Relaxed structures from a DFT study of an adatom of Br on free-standing monolayer h-BN

They can include metastable forms and reference structures, such as a clean host or a free molecule. Learned potentials proposed many of the starting structures, and made any amorphous part.

A slab (B81BrN81, charge -1), relaxed in HSE06:
163
Lattice="22.4557 0 0 -11.2278 19.4472 0 0 0 16" pbc="T T F"
N 0 1.444 6.434
N -9.977 18.725 6.432
N 9.977 18.725 6.434
B 0 0 6.533
B 4.984 -0.002 6.496
B 7.482 -0.001 6.506
B 9.979 -0.001 6.508
B 12.476 -0.001 6.508
B 14.974 -0.001 6.505
B 17.472 -0.002 6.495
N 2.495 1.44 6.471
N 4.99 1.44 6.497
N 7.485 1.44 6.506
N 9.98 1.44 6.508
N 12.476 1.44 6.508
N 14.971 1.44 6.505
N 17.466 1.44 6.495
N 19.961 1.44 6.471
B -1.24 2.154 6.474
B 1.24 2.154 6.474
B 3.734 2.156 6.494
B 6.232 2.158 6.505
B 8.73 2.159 6.509
B 11.228 2.159 6.51
B 13.726 2.159 6.509
B 16.224 2.158 6.504
B 18.722 2.156 6.493
N -1.247 3.602 6.478
N 1.247 3.602 6.479
N 3.742 3.601 6.496
N 6.237 3.601 6.506
N 8.732 3.601 6.509
N 11.228 3.601 6.51
N 13.723 3.601 6.509
N 16.219 3.601 6.505
N 18.714 3.601 6.495
B -2.49 4.317 6.495
B 0 4.316 6.489
B 2.49 4.317 6.495
B 4.985 4.318 6.505
B 7.482 4.32 6.509
B 9.979 4.32 6.511
B 12.477 4.32 6.51
B 14.974 4.32 6.509
B 17.471 4.318 6.504
N -2.494 5.763 6.499
N 0 5.763 6.496
N 2.494 5.763 6.499
N 4.989 5.762 6.505
N 7.485 5.762 6.509
N 9.98 5.762 6.51
N 12.476 5.762 6.51
N 14.971 5.762 6.509
N 17.466 5.762 6.505
B -3.74 6.48 6.505
B -1.246 6.48 6.501
B 1.246 6.48 6.501
B 3.74 6.48 6.505
B 6.235 6.481 6.508
B 8.731 6.482 6.51
B 11.228 6.482 6.511
B 13.724 6.482 6.51
B 16.221 6.481 6.509
N -3.742 7.923 6.505
N -1.247 7.924 6.502
N 1.247 7.924 6.502
N 3.742 7.923 6.504
N 6.237 7.923 6.507
N 8.732 7.923 6.509
N 11.228 7.923 6.51
N 13.723 7.923 6.51
N 16.219 7.923 6.508
B -4.989 8.643 6.508
B -2.494 8.642 6.505
B 0 8.642 6.503
B 2.494 8.642 6.504
B 4.989 8.643 6.506
B 7.484 8.644 6.509
B 9.98 8.645 6.51
B 12.476 8.645 6.511
B 14.972 8.644 6.51
N -4.99 10.084 6.506
N -2.495 10.084 6.503
N 0 10.084 6.501
N 2.495 10.084 6.502
N 4.99 10.084 6.504
N 7.485 10.084 6.507
N 9.98 10.084 6.509
N 12.476 10.084 6.509
N 14.971 10.084 6.508
B -6.237 10.805 6.508
B -3.742 10.804 6.505
B -1.247 10.804 6.503
B 1.247 10.804 6.502
B 3.742 10.804 6.504
B 6.237 10.805 6.506
B 8.733 10.807 6.508
B 11.228 10.808 6.509
B 13.723 10.807 6.509
N -6.237 12.245 6.506
N -3.742 12.245 6.504
N -1.247 12.245 6.501
N 1.247 12.245 6.501
N 3.742 12.245 6.502
N 6.237 12.245 6.504
N 8.732 12.245 6.505
N 11.228 12.246 6.506
N 13.723 12.245 6.506
B -7.486 12.968 6.506
B -4.99 12.966 6.506
B -2.495 12.965 6.504
B 0 12.965 6.502
B 2.495 12.965 6.502
B 4.99 12.966 6.504
B 7.486 12.968 6.505
B 9.981 12.971 6.505
B 12.475 12.971 6.505
N -7.484 14.405 6.501
N -4.989 14.405 6.504
N -2.494 14.405 6.503
N 0 14.405 6.501
N 2.494 14.405 6.501
N 4.989 14.405 6.501
N 7.484 14.405 6.499
N 9.98 14.406 6.496
N 12.476 14.406 6.496
B -8.734 15.132 6.496
B -6.239 15.128 6.503
B -3.744 15.126 6.505
B -1.248 15.126 6.504
B 1.248 15.126 6.503
B 3.744 15.126 6.503
B 6.239 15.128 6.501
B 8.734 15.132 6.495
B 11.228 15.136 6.494
N -8.732 16.566 6.479
N -6.237 16.565 6.497
N -3.742 16.565 6.504
N -1.247 16.566 6.504
N 1.247 16.566 6.503
N 3.742 16.565 6.502
N 6.237 16.565 6.495
N 8.732 16.566 6.479
N 11.228 16.567 6.471
B -9.983 17.296 6.474
B -7.49 17.289 6.49
B -4.993 17.287 6.503
B -2.496 17.286 6.506
B 0 17.286 6.505
B 2.496 17.286 6.504
B 4.993 17.287 6.501
B 7.49 17.289 6.489
B 9.983 17.296 6.474
N -7.484 18.726 6.479
N -4.99 18.726 6.501
N -2.495 18.726 6.506
N 0 18.726 6.506
N 2.495 18.726 6.505
N 4.99 18.726 6.499
N 7.484 18.726 6.478
B -8.742 19.444 6.474
B 8.743 19.445 6.474
Br -11.213 19.439 9.568

A slab (B81BrN81, charge -2, net moment 1 μB), relaxed in r2SCAN+rVV10:
163
Lattice="22.4948 0 0 -11.2474 19.4811 0 0 0 16" pbc="T T F"
N 0 1.447 6.468
N 2.499 1.443 6.52
N 19.996 1.442 6.521
B -1.242 2.157 6.521
B 1.242 2.157 6.521
B 3.74 2.159 6.548
B 18.754 2.159 6.548
N -1.25 3.609 6.533
N 1.25 3.609 6.533
B 0 4.324 6.545
N 12.497 14.431 6.55
B -8.75 15.158 6.549
B 11.247 15.162 6.546
N -8.747 16.594 6.529
N 8.747 16.594 6.533
N 11.247 16.595 6.518
B -10 17.326 6.517
B -7.503 17.319 6.542
B 7.503 17.319 6.545
B 10 17.326 6.519
N -9.994 18.757 6.463
N -7.497 18.759 6.53
N 7.497 18.759 6.533
N 9.994 18.757 6.466
B -8.758 19.478 6.518
B 8.758 19.478 6.52
B 0.001 0 6.57
B 4.993 -0.002 6.55
B 7.495 -0.001 6.562
B 9.997 -0.001 6.566
B 12.498 -0.001 6.567
B 14.999 -0.001 6.564
N 4.998 1.442 6.551
N 7.498 1.442 6.562
N 9.998 1.443 6.566
N 12.497 1.443 6.566
N 14.997 1.442 6.563
N 17.496 1.442 6.552
B 6.244 2.162 6.56
B 8.746 2.163 6.565
B 11.247 2.164 6.567
B 13.749 2.163 6.566
B 16.251 2.162 6.561
N 3.748 3.607 6.552
N 6.248 3.607 6.561
N 8.748 3.607 6.566
N 11.247 3.607 6.567
N 13.747 3.607 6.566
N 16.247 3.607 6.562
N 18.746 3.607 6.552
B -2.495 4.325 6.552
B 2.495 4.325 6.552
B 4.994 4.326 6.56
B 7.496 4.327 6.565
B 9.997 4.328 6.567
B 12.498 4.328 6.567
B 14.999 4.327 6.566
B 17.501 4.326 6.561
N -2.499 5.773 6.558
N 0 5.774 6.554
N 2.499 5.773 6.557
N 4.998 5.772 6.562
N 7.498 5.772 6.565
N 9.998 5.772 6.567
N 12.497 5.772 6.567
N 14.997 5.772 6.566
N 17.497 5.772 6.563
B -3.747 6.492 6.563
B -1.249 6.491 6.56
B 1.249 6.491 6.56
B 3.747 6.492 6.563
B 6.246 6.492 6.565
B 8.747 6.493 6.567
B 11.247 6.494 6.568
B 13.748 6.493 6.568
B 16.248 6.492 6.566
N -3.749 7.937 6.565
N -1.249 7.938 6.563
N 1.25 7.938 6.563
N 3.749 7.937 6.564
N 6.248 7.937 6.566
N 8.748 7.937 6.567
N 11.247 7.937 6.567
N 13.747 7.937 6.568
N 16.247 7.937 6.567
B -4.998 8.658 6.567
B -2.499 8.657 6.566
B 0 8.657 6.565
B 2.499 8.657 6.565
B 4.998 8.658 6.566
B 7.498 8.659 6.567
B 9.997 8.659 6.567
B 12.497 8.659 6.568
B 14.997 8.658 6.568
N -4.998 10.101 6.567
N -2.499 10.102 6.567
N 0 10.102 6.566
N 2.499 10.102 6.566
N 4.999 10.101 6.566
N 7.498 10.101 6.567
N 9.998 10.102 6.566
N 12.497 10.102 6.567
N 14.997 10.101 6.567
B -6.248 10.824 6.567
B -3.749 10.823 6.567
B -1.249 10.822 6.567
B 1.25 10.822 6.567
B 3.749 10.823 6.567
B 6.249 10.824 6.567
B 8.748 10.825 6.566
B 11.247 10.826 6.566
B 13.747 10.825 6.566
N -6.248 12.266 6.565
N -3.748 12.266 6.567
N -1.249 12.266 6.567
N 1.25 12.266 6.567
N 3.749 12.266 6.566
N 6.248 12.266 6.565
N 8.748 12.266 6.563
N 11.247 12.266 6.562
N 13.747 12.266 6.563
B -7.499 12.99 6.563
B -4.999 12.988 6.566
B -2.499 12.987 6.567
B 0 12.987 6.567
B 2.5 12.987 6.567
B 4.999 12.988 6.566
B 7.499 12.99 6.564
B 9.998 12.993 6.561
B 12.497 12.993 6.56
N -7.497 14.43 6.557
N -4.998 14.43 6.563
N -2.499 14.43 6.566
N 0 14.43 6.567
N 2.499 14.43 6.566
N 4.998 14.43 6.564
N 7.497 14.43 6.559
N 9.997 14.431 6.551
B -6.25 15.154 6.559
B -3.75 15.152 6.565
B -1.25 15.152 6.567
B 1.25 15.152 6.567
B 3.75 15.152 6.565
B 6.25 15.154 6.561
B 8.75 15.158 6.552
N -6.247 16.594 6.553
N -3.748 16.594 6.563
N -1.249 16.594 6.566
N 1.249 16.594 6.567
N 3.748 16.594 6.564
N 6.247 16.594 6.555
B -5.001 17.316 6.559
B -2.5 17.316 6.565
B 0 17.316 6.567
B 2.501 17.316 6.566
B 5.001 17.316 6.561
N -4.998 18.759 6.557
N -2.499 18.759 6.564
N 0 18.759 6.567
N 2.499 18.759 6.565
N 4.998 18.758 6.559
B 6.255 19.479 6.552
Br -11.226 19.472 9.537

A slab (B81BrN81, charge +1, net moment 2 μB), relaxed in HSE06:
163
Lattice="22.4557 0 0 -11.2278 19.4472 0 0 0 16" pbc="T T F"
B 0.012 0.007 6.618
B 2.498 0.002 6.581
B 4.992 0 6.583
B 7.484 0 6.589
B 9.98 0.001 6.59
B 12.476 -0.001 6.588
B 14.969 0 6.582
B 17.463 0.002 6.58
B 19.949 0.007 6.618
N 0.001 1.442 6.585
N 2.496 1.441 6.58
N 4.991 1.441 6.583
N 7.486 1.441 6.588
N 9.98 1.441 6.59
N 12.475 1.441 6.588
N 14.97 1.441 6.583
N 17.465 1.441 6.579
N 19.959 1.442 6.584
B -1.248 2.163 6.587
B 1.251 2.162 6.581
B 3.743 2.161 6.582
B 6.238 2.162 6.587
B 8.734 2.16 6.59
B 11.227 2.16 6.59
B 13.723 2.162 6.586
B 16.218 2.161 6.582
B 18.71 2.162 6.58
N -1.248 3.601 6.58
N 1.248 3.602 6.578
N 3.743 3.602 6.583
N 6.238 3.601 6.587
N 8.733 3.601 6.59
N 11.228 3.601 6.59
N 13.723 3.601 6.587
N 16.218 3.602 6.582
N 18.712 3.602 6.578
B -2.494 4.321 6.581
B -0.001 4.321 6.581
B 2.496 4.323 6.582
B 4.992 4.321 6.586
B 7.484 4.321 6.59
B 9.98 4.323 6.591
B 12.476 4.321 6.59
B 14.969 4.321 6.586
B 17.465 4.323 6.582
N -2.495 5.762 6.583
N 0 5.762 6.583
N 2.495 5.762 6.584
N 4.99 5.762 6.587
N 7.485 5.762 6.59
N 9.98 5.762 6.591
N 12.475 5.762 6.59
N 14.97 5.762 6.587
N 17.465 5.762 6.584
B -3.744 6.482 6.585
B -1.247 6.483 6.585
B 1.249 6.482 6.585
B 3.742 6.482 6.587
B 6.238 6.484 6.589
B 8.734 6.482 6.591
B 11.227 6.482 6.591
B 13.723 6.484 6.589
B 16.219 6.482 6.587
N -3.743 7.923 6.588
N -1.248 7.923 6.588
N 1.248 7.923 6.588
N 3.743 7.923 6.589
N 6.238 7.923 6.589
N 8.733 7.923 6.59
N 11.228 7.923 6.59
N 13.723 7.923 6.59
N 16.218 7.923 6.589
B -4.99 8.644 6.59
B -2.494 8.643 6.59
B -0.001 8.643 6.59
B 2.495 8.644 6.589
B 4.991 8.643 6.589
B 7.484 8.643 6.589
B 9.98 8.644 6.59
B 12.476 8.643 6.59
B 14.969 8.643 6.59
N -4.99 10.084 6.591
N -2.495 10.084 6.592
N 0 10.084 6.592
N 2.495 10.084 6.59
N 4.99 10.084 6.589
N 7.485 10.083 6.587
N 9.98 10.083 6.587
N 12.475 10.083 6.588
N 14.971 10.084 6.59
B -6.237 10.803 6.591
B -3.744 10.803 6.592
B -1.248 10.805 6.593
B 1.249 10.803 6.592
B 3.742 10.803 6.589
B 6.238 10.805 6.587
B 8.734 10.803 6.586
B 11.227 10.803 6.587
B 13.723 10.805 6.588
N -6.238 12.245 6.59
N -3.743 12.245 6.593
N -1.248 12.245 6.594
N 1.248 12.245 6.592
N 3.743 12.245 6.588
N 6.238 12.244 6.585
N 8.733 12.244 6.583
N 11.228 12.244 6.583
N 13.723 12.244 6.586
B -7.486 12.964 6.587
B -4.99 12.966 6.591
B -2.494 12.964 6.593
B -0.001 12.964 6.593
B 2.495 12.966 6.59
B 4.991 12.964 6.586
B 7.484 12.963 6.582
B 9.98 12.965 6.582
B 12.477 12.963 6.583
N -7.485 14.405 6.585
N -4.99 14.405 6.59
N -2.495 14.405 6.593
N 0 14.405 6.592
N 2.495 14.405 6.589
N 4.99 14.405 6.584
N 7.485 14.404 6.579
N 9.98 14.404 6.58
N 12.476 14.404 6.58
B -8.733 15.126 6.583
B -6.237 15.125 6.587
B -3.744 15.125 6.591
B -1.248 15.127 6.593
B 1.249 15.125 6.59
B 3.742 15.125 6.586
B 6.238 15.126 6.582
B 8.733 15.122 6.581
B 11.227 15.122 6.581
N -8.733 16.567 6.582
N -6.238 16.566 6.585
N -3.743 16.566 6.59
N -1.248 16.566 6.592
N 1.248 16.566 6.589
N 3.743 16.566 6.584
N 6.238 16.567 6.581
N 8.733 16.564 6.585
N 11.228 16.564 6.585
B -9.979 17.286 6.588
B -7.486 17.286 6.583
B -4.99 17.288 6.587
B -2.494 17.286 6.591
B -0.001 17.286 6.591
B 2.495 17.288 6.586
B 4.991 17.286 6.582
B 7.484 17.286 6.587
B 9.98 17.273 6.618
N -9.979 18.728 6.585
N -7.484 18.727 6.58
N -4.99 18.727 6.586
N -2.495 18.727 6.59
N 0 18.727 6.59
N 2.495 18.727 6.585
N 4.989 18.727 6.579
N 7.484 18.728 6.584
N 9.98 18.727 6.658
Br 9.981 18.726 9.422

A slab (B81BrN81, net moment 1 μB), relaxed in HSE06:
163
Lattice="22.4557 0 0 -11.2278 19.4472 0 0 0 16" pbc="T T F"
N 2.497 1.432 6.605
N 4.991 1.432 6.576
N 7.486 1.432 6.571
N 9.981 1.432 6.572
N 12.475 1.432 6.572
N 14.97 1.432 6.57
N 17.465 1.432 6.576
N 19.959 1.432 6.606
B 1.263 2.16 6.648
B 3.746 2.153 6.588
B 6.239 2.152 6.573
B 8.733 2.152 6.572
B 11.228 2.152 6.573
B 13.723 2.152 6.572
B 16.217 2.152 6.573
B 18.71 2.153 6.588
B 21.193 2.16 6.649
N -1.249 3.593 6.604
N 1.249 3.593 6.604
N 3.744 3.593 6.582
N 6.238 3.593 6.573
N 8.733 3.592 6.573
N 11.228 3.592 6.574
N 13.723 3.592 6.572
N 16.218 3.593 6.572
N 18.712 3.593 6.583
B 0 4.314 6.603
B 2.498 4.315 6.587
B 4.992 4.313 6.576
B 7.486 4.313 6.573
B 9.981 4.313 6.575
B 12.475 4.313 6.574
B 14.97 4.313 6.572
B 17.464 4.313 6.575
B 19.958 4.315 6.587
N -2.496 5.754 6.576
N 0 5.752 6.584
N 2.496 5.754 6.576
N 4.991 5.754 6.573
N 7.486 5.753 6.573
N 9.981 5.753 6.575
N 12.475 5.753 6.575
N 14.97 5.753 6.573
N 17.465 5.754 6.572
B -1.248 6.474 6.579
B 1.248 6.474 6.579
B 3.744 6.474 6.574
B 6.238 6.474 6.573
B 8.733 6.474 6.575
B 11.228 6.474 6.576
B 13.723 6.474 6.574
B 16.218 6.474 6.573
B 18.712 6.474 6.573
N -3.743 7.914 6.572
N -1.247 7.914 6.575
N 1.248 7.914 6.575
N 3.743 7.914 6.573
N 6.238 7.914 6.573
N 8.733 7.914 6.574
N 11.228 7.914 6.575
N 13.723 7.914 6.574
N 16.218 7.914 6.572
B -2.495 8.634 6.574
B 0 8.634 6.576
B 2.495 8.634 6.575
B 4.991 8.635 6.573
B 7.486 8.634 6.573
B 9.981 8.634 6.574
B 12.475 8.634 6.573
B 14.97 8.634 6.573
B 17.465 8.635 6.573
N -4.99 10.075 6.573
N -2.495 10.075 6.575
N 0 10.074 6.577
N 2.495 10.075 6.576
N 4.99 10.075 6.574
N 7.485 10.075 6.572
N 9.98 10.075 6.571
N 12.476 10.075 6.571
N 14.971 10.075 6.571
B -3.743 10.795 6.575
B -1.247 10.795 6.577
B 1.248 10.795 6.577
B 3.743 10.795 6.575
B 6.238 10.795 6.572
B 8.733 10.795 6.57
B 11.228 10.795 6.569
B 13.723 10.795 6.57
B 16.218 10.795 6.572
N -6.238 12.236 6.571
N -3.742 12.236 6.575
N -1.247 12.235 6.577
N 1.248 12.235 6.577
N 3.743 12.236 6.575
N 6.238 12.236 6.571
N 8.733 12.235 6.568
N 11.228 12.235 6.567
N 13.723 12.235 6.567
B -4.99 12.956 6.573
B -2.495 12.956 6.576
B 0 12.956 6.576
B 2.495 12.956 6.576
B 4.99 12.956 6.573
B 7.485 12.955 6.569
B 9.98 12.955 6.567
B 12.476 12.955 6.567
B 14.971 12.955 6.569
N -7.485 14.396 6.568
N -4.99 14.396 6.572
N -2.495 14.396 6.575
N 0 14.396 6.575
N 2.495 14.396 6.575
N 4.99 14.396 6.571
N 7.485 14.396 6.569
N 9.98 14.396 6.569
N 12.476 14.396 6.569
B -6.238 15.117 6.571
B -3.743 15.117 6.573
B -1.247 15.117 6.575
B 1.248 15.117 6.575
B 3.743 15.117 6.573
B 6.238 15.117 6.571
B 8.733 15.116 6.571
B 11.228 15.115 6.574
B 13.723 15.116 6.571
N -8.733 16.556 6.576
N -6.238 16.557 6.572
N -3.743 16.557 6.572
N -1.247 16.557 6.574
N 1.248 16.557 6.573
N 3.743 16.557 6.572
N 6.238 16.557 6.572
N 8.733 16.556 6.577
N 11.228 16.556 6.584
B -7.485 17.277 6.579
B -4.99 17.278 6.573
B -2.495 17.278 6.573
B 0 17.277 6.573
B 2.495 17.278 6.572
B 4.99 17.278 6.572
B 7.486 17.277 6.579
B 9.98 17.274 6.59
B 12.476 17.274 6.59
N -9.98 18.716 6.607
N -7.486 18.719 6.585
N -4.99 18.718 6.573
N -2.495 18.718 6.571
N 0 18.718 6.572
N 2.495 18.718 6.571
N 4.991 18.718 6.572
N 7.486 18.719 6.585
N 9.98 18.716 6.607
B -8.732 19.438 6.604
B -6.237 19.439 6.579
B -3.742 19.438 6.572
B -1.247 19.438 6.572
B 1.248 19.438 6.572
B 3.743 19.438 6.571
B 6.238 19.439 6.579
B 8.732 19.438 6.605
N 0 1.432 6.702
B 11.228 19.421 6.65
Br 0 1.435 9.433

A slab (B81BrN81, net moment 1 μB), relaxed in HSE06:
163
Lattice="22.4557 0 0 -11.2278 19.4472 0 0 0 16" pbc="T T F"
B 4.991 0 0.032
B 7.486 0 0.03
B 9.98 0 0.037
B 12.475 0 0.047
N 2.496 1.441 0.049
N 4.991 1.441 0.031
N 7.486 1.441 0.026
N 9.98 1.441 0.03
N 12.475 1.441 0.04
B 3.744 2.162 0.04
B 6.238 2.161 0.027
B 8.733 2.161 0.025
B 11.228 2.161 0.032
B 13.722 2.161 0.044
N 3.743 3.602 0.04
N 6.238 3.602 0.027
N 8.733 3.601 0.022
N 11.228 3.601 0.026
N 13.723 3.601 0.038
B 2.496 4.322 0.05
B 4.991 4.322 0.034
B 7.486 4.322 0.024
B 9.98 4.322 0.022
B 12.475 4.322 0.03
B 14.97 4.322 0.044
N 4.99 5.762 0.037
N 7.485 5.762 0.025
N 9.98 5.762 0.021
N 12.475 5.762 0.027
N 14.97 5.762 0.04
B 3.743 6.483 0.048
B 6.238 6.482 0.033
B 8.733 6.482 0.023
B 11.228 6.482 0.023
B 13.723 6.482 0.032
B 16.218 6.483 0.048
N 6.238 7.923 0.037
N 8.733 7.923 0.025
N 11.228 7.923 0.022
N 13.723 7.923 0.03
N 16.218 7.923 0.046
B 4.99 8.643 0.048
B 7.485 8.643 0.033
B 9.98 8.643 0.024
B 12.475 8.643 0.026
B 14.97 8.643 0.037
N 7.485 10.083 0.037
N 9.98 10.083 0.027
N 12.475 10.083 0.026
N 14.971 10.084 0.036
B -6.238 10.804 0.044
B 6.238 10.804 0.048
B 8.733 10.803 0.034
B 11.228 10.803 0.027
B 13.723 10.804 0.031
N -6.238 12.245 0.042
N 8.733 12.244 0.04
N 11.228 12.244 0.031
N 13.723 12.244 0.031
B -7.485 12.965 0.036
B -4.99 12.965 0.048
B 7.485 12.964 0.049
B 9.98 12.963 0.04
B 12.476 12.964 0.033
N -7.486 14.406 0.036
N -4.99 14.405 0.045
N 9.98 14.404 0.049
N 12.476 14.404 0.037
B -8.733 15.125 0.04
B -6.238 15.126 0.039
B -3.743 15.126 0.048
N -8.734 16.567 0.045
N -6.238 16.566 0.036
N -3.743 16.566 0.042
B -7.485 17.287 0.04
B -4.99 17.287 0.036
B -2.495 17.286 0.043
N -7.484 18.727 0.037
N -4.99 18.727 0.031
N -2.495 18.727 0.036
N 0 18.727 0.045
B 0.015 0.008 0.115
B 2.498 0.001 0.051
B 14.969 0 0.058
B 17.462 0.001 0.073
B 19.946 0.008 0.124
N 0.002 1.441 0.077
N 14.97 1.441 0.053
N 17.465 1.441 0.069
N 19.959 1.441 0.085
B -1.247 2.162 0.083
B 1.25 2.163 0.061
B 16.217 2.162 0.059
B 18.71 2.163 0.073
N -1.247 3.6 0.072
N 1.248 3.602 0.056
N 16.218 3.602 0.053
N 18.712 3.602 0.065
B -2.495 4.322 0.07
B 0 4.322 0.066
B 17.465 4.322 0.059
N -2.495 5.762 0.067
N 0 5.762 0.066
N 2.495 5.762 0.053
N 17.465 5.762 0.056
B -3.743 6.482 0.063
B -1.248 6.482 0.069
B 1.248 6.482 0.063
N -3.743 7.923 0.062
N -1.248 7.923 0.071
N 1.248 7.923 0.067
N 3.743 7.923 0.053
B -4.99 8.643 0.054
B -2.495 8.643 0.068
B 0 8.643 0.071
B 2.495 8.643 0.063
N -4.99 10.084 0.053
N -2.495 10.084 0.068
N 0 10.084 0.074
N 2.495 10.084 0.068
N 4.99 10.084 0.053
B -3.743 10.804 0.06
B -1.248 10.804 0.071
B 1.248 10.804 0.072
B 3.743 10.804 0.063
N -3.743 12.245 0.057
N -1.248 12.245 0.07
N 1.248 12.245 0.073
N 3.743 12.245 0.066
N 6.238 12.244 0.053
B -2.495 12.965 0.062
B 0 12.965 0.071
B 2.495 12.965 0.071
B 4.99 12.965 0.062
N -2.495 14.405 0.057
N 0 14.405 0.067
N 2.495 14.405 0.07
N 4.991 14.406 0.066
N 7.485 14.404 0.056
B -1.248 15.126 0.059
B 1.248 15.126 0.067
B 3.743 15.126 0.068
B 6.238 15.125 0.065
B 8.732 15.122 0.061
B 11.228 15.122 0.051
N -1.248 16.566 0.052
N 1.248 16.566 0.061
N 3.743 16.566 0.067
N 6.239 16.567 0.072
N 8.733 16.564 0.077
N 11.228 16.564 0.067
B -9.979 17.286 0.064
B 0 17.286 0.053
B 2.495 17.287 0.062
B 4.99 17.287 0.069
B 7.484 17.286 0.083
B 9.981 17.269 0.115
N -9.979 18.728 0.067
N 2.495 18.727 0.055
N 4.989 18.727 0.065
N 7.484 18.728 0.085
N 9.981 18.727 0.17
Br 9.991 18.72 2.901

A slab (B81BrN81, charge -1), relaxed in HSE06:
163
Lattice="22.4557 0 0 -11.2278 19.4472 0 0 0 16" pbc="T T F"
N 19.969 1.44 6.433
N 7.49 18.721 6.431
N 9.992 18.72 6.44
N 0.007 1.436 6.477
N 2.502 1.435 6.501
N 4.998 1.435 6.5
N 7.493 1.435 6.487
N 9.988 1.435 6.476
N 12.484 1.435 6.473
N 14.979 1.435 6.471
N 17.474 1.436 6.459
B 18.728 2.149 6.466
B 21.209 2.149 6.475
B 1.247 2.151 6.496
B 3.745 2.154 6.502
B 6.243 2.155 6.493
B 8.741 2.155 6.481
B 11.238 2.155 6.475
B 13.736 2.154 6.474
B 16.235 2.151 6.473
N -1.24 3.598 6.473
N 1.254 3.597 6.492
N 3.75 3.596 6.496
N 6.245 3.596 6.488
N 8.741 3.596 6.478
N 11.236 3.596 6.473
N 13.732 3.596 6.472
N 16.227 3.597 6.471
N 18.721 3.598 6.464
B -2.487 4.312 6.476
B 0.003 4.313 6.487
B 2.498 4.314 6.495
B 4.995 4.315 6.492
B 7.492 4.316 6.482
B 9.989 4.316 6.476
B 12.486 4.315 6.474
B 14.983 4.314 6.474
B 17.478 4.313 6.473
N -2.487 5.759 6.476
N 0.007 5.759 6.484
N 2.502 5.758 6.489
N 4.997 5.758 6.486
N 7.493 5.758 6.479
N 9.988 5.758 6.475
N 12.484 5.758 6.473
N 14.979 5.758 6.473
N 17.474 5.759 6.473
B -3.734 6.475 6.476
B -1.241 6.475 6.481
B 1.252 6.476 6.486
B 3.748 6.477 6.487
B 6.244 6.478 6.483
B 8.741 6.478 6.478
B 11.237 6.478 6.476
B 13.733 6.477 6.476
B 16.229 6.476 6.476
N -3.735 7.92 6.474
N -1.24 7.92 6.477
N 1.255 7.919 6.481
N 3.75 7.919 6.482
N 6.245 7.919 6.481
N 8.741 7.919 6.48
N 11.236 7.919 6.479
N 13.731 7.919 6.478
N 16.226 7.919 6.476
B -4.981 8.638 6.477
B -2.487 8.638 6.476
B 0.007 8.638 6.478
B 2.501 8.638 6.481
B 4.997 8.639 6.483
B 7.493 8.64 6.483
B 9.988 8.64 6.484
B 12.484 8.639 6.483
B 14.98 8.638 6.48
N -4.982 10.08 6.477
N -2.487 10.08 6.473
N 0.007 10.08 6.474
N 2.502 10.08 6.478
N 4.997 10.08 6.483
N 7.493 10.08 6.487
N 9.988 10.08 6.49
N 12.484 10.08 6.489
N 14.979 10.08 6.484
B -6.229 10.8 6.484
B -3.735 10.799 6.477
B -1.24 10.799 6.474
B 1.255 10.8 6.476
B 3.75 10.801 6.482
B 6.245 10.803 6.488
B 8.741 10.803 6.493
B 11.236 10.803 6.495
B 13.731 10.801 6.492
N -6.229 12.24 6.489
N -3.735 12.24 6.478
N -1.24 12.24 6.472
N 1.255 12.24 6.475
N 3.75 12.24 6.482
N 6.245 12.241 6.491
N 8.741 12.241 6.498
N 11.236 12.241 6.502
N 13.732 12.24 6.499
B -7.478 12.962 6.499
B -4.982 12.961 6.486
B -2.487 12.96 6.476
B 0.008 12.961 6.474
B 2.503 12.962 6.48
B 4.998 12.964 6.489
B 7.493 12.967 6.497
B 9.988 12.967 6.504
B 12.483 12.964 6.505
N -7.476 14.401 6.504
N -4.982 14.4 6.49
N -2.487 14.401 6.477
N 0.007 14.401 6.473
N 2.502 14.401 6.479
N 4.997 14.401 6.487
N 7.493 14.402 6.494
N 9.988 14.402 6.502
N 12.484 14.401 6.508
B -8.727 15.124 6.51
B -6.231 15.122 6.501
B -3.735 15.121 6.486
B -1.239 15.121 6.476
B 1.256 15.122 6.477
B 3.752 15.124 6.484
B 6.247 15.128 6.49
B 8.741 15.131 6.497
B 11.234 15.128 6.505
N -8.724 16.561 6.508
N -6.229 16.561 6.503
N -3.735 16.561 6.488
N -1.24 16.561 6.476
N 1.254 16.561 6.476
N 3.749 16.561 6.479
N 6.244 16.561 6.474
N 8.741 16.562 6.476
N 11.237 16.561 6.491
B -9.977 17.285 6.503
B -7.48 17.282 6.509
B -4.984 17.281 6.498
B -2.487 17.281 6.483
B 0.009 17.282 6.476
B 2.506 17.282 6.478
B 5.003 17.285 6.478
B 7.496 17.292 6.474
B 9.986 17.292 6.483
N -9.972 18.722 6.491
N -7.477 18.722 6.507
N -4.982 18.722 6.497
N -2.487 18.722 6.482
N 0.008 18.722 6.475
N 2.502 18.722 6.475
N 4.997 18.722 6.465
B -8.731 19.441 6.504
B -6.233 19.441 6.504
B -3.736 19.442 6.49
B -1.239 19.442 6.478
B 1.259 19.441 6.476
B 3.757 19.441 6.475
B 6.255 19.44 6.465
B 8.74 19.443 6.536
B 11.226 19.44 6.484
Br 8.722 19.444 9.569
